Relaxed structures from a DFT study of a free-standing 0.19 nm thick (0001) film of Pd2Si (P-62m); 1 atomic layer, both faces Pd/Si-terminated and cut 1.75 Å above the next Pd/Si layer

They can include metastable forms, forms that only their symmetry keeps from distorting, and reference structures, such as a clean host or a free molecule. Many lattices were held, and may come from another functional.

A film (3 Pd and 2 Si atoms), relaxed in PBEsol:
5
Lattice="6.4791 0 0 3.2395 5.6111 0 0 0 15" pbc="T T F"
Pd 1.85 0 7.5
Pd 5.554 1.602 7.5
Si 3.24 1.87 7.5
Si 6.479 3.741 7.5
Pd 2.314 4.009 7.5

A film (3 Pd and 2 Si atoms), relaxed in r2SCAN:
5
Lattice="6.4791 0 0 3.2395 5.6111 0 0 0 15" pbc="T T F"
Pd 1.87 0 7.5
Pd 5.544 1.62 7.5
Si 3.24 1.87 7.5
Si 6.479 3.741 7.5
Pd 2.304 3.991 7.5
